Relaxed structures from a DFT study of the reaction AlH(CH3)2* → Al(CH3)2* + H* on Al/Sc-terminated Al3Sc(111) precovered with 16.4 Al per nm²

They can include metastable forms and reference structures, such as a clean host or a free molecule. Learned potentials proposed many of the starting structures, and made any amorphous part.

A slab (Al67Sc16), relaxed in rev-vdW-DF2 with the first 32 atoms held:
83
Lattice="11.5808 0 0 -5.7904 10.0292 0 0 0 27.5" pbc="T T F"
Sc 0 0 6
Al 2.895 0 6
Sc 5.79 0 6
Al 8.686 0 6
Al -1.448 2.507 6
Al 1.448 2.507 6
Al 4.343 2.507 6
Al 7.238 2.507 6
Sc -2.895 5.015 6
Al 0 5.015 6
Sc 2.895 5.015 6
Al 5.79 5.015 6
Al -4.343 7.522 6
Al -1.448 7.522 6
Al 1.448 7.522 6
Al 4.343 7.522 6
Al 1.448 0.836 8.364
Al 4.343 0.836 8.364
Al 7.238 0.836 8.364
Al 10.133 0.836 8.364
Sc 0 3.343 8.364
Al 2.895 3.343 8.364
Sc 5.79 3.343 8.364
Al 8.686 3.343 8.364
Al -1.448 5.85 8.364
Al 1.448 5.85 8.364
Al 4.343 5.85 8.364
Al 7.238 5.85 8.364
Sc -2.895 8.358 8.364
Al 0 8.358 8.364
Sc 2.895 8.358 8.364
Al 5.79 8.358 8.364
Al -0.005 1.666 10.75
Sc 2.885 1.685 10.747
Al 5.786 1.68 10.719
Sc 8.677 1.665 10.746
Al 1.431 4.18 10.734
Al 4.344 4.186 10.693
Al 2.886 6.709 10.722
Sc 5.783 6.684 10.737
Al -1.483 9.186 10.725
Al 1.438 9.188 10.72
Al 4.351 9.205 10.746
Al -1.463 4.191 10.754
Al 7.243 4.177 10.768
Al -2.899 6.668 10.752
Sc 0.001 6.691 10.783
Al -4.358 9.204 10.76
Al -1.438 2.511 13.045
Sc 2.945 5.046 13.006
Sc -0.052 10.012 13.005
Al 8.624 0 13.122
Al 4.369 2.525 13.056
Al 5.797 4.994 13.129
Al -4.346 7.535 13.088
Al 4.332 7.558 13.121
Sc -0.003 0.01 13.187
Al 2.889 0.016 13.171
Al 1.46 2.541 13.211
Al 7.231 2.471 13.245
Al 0.055 5.003 13.164
Sc 8.686 5.011 13.213
Al -1.467 7.513 13.155
Al 1.442 7.53 13.295
Al -0.347 3.272 15.382
Al 4.232 3.859 15.438
Al 4.549 1.216 15.462
Al -3.055 6.997 15.501
Al 6.068 8.114 15.531
Al 7.072 0.197 15.56
Al 9.167 1.815 15.603
Al 3.915 6.494 15.587
Al -0.893 8.605 15.578
Al 3.723 9.181 15.557
Al 1.729 4.913 15.655
Al -0.708 5.926 15.712
Al 6.427 5.446 15.791
Al -3.398 9.667 15.914
Al 2.061 2.275 15.955
Al 6.73 2.809 15.994
Al 1.504 7.566 16.172
Al -0.051 0.656 16.436
Al 8.835 4.441 16.479
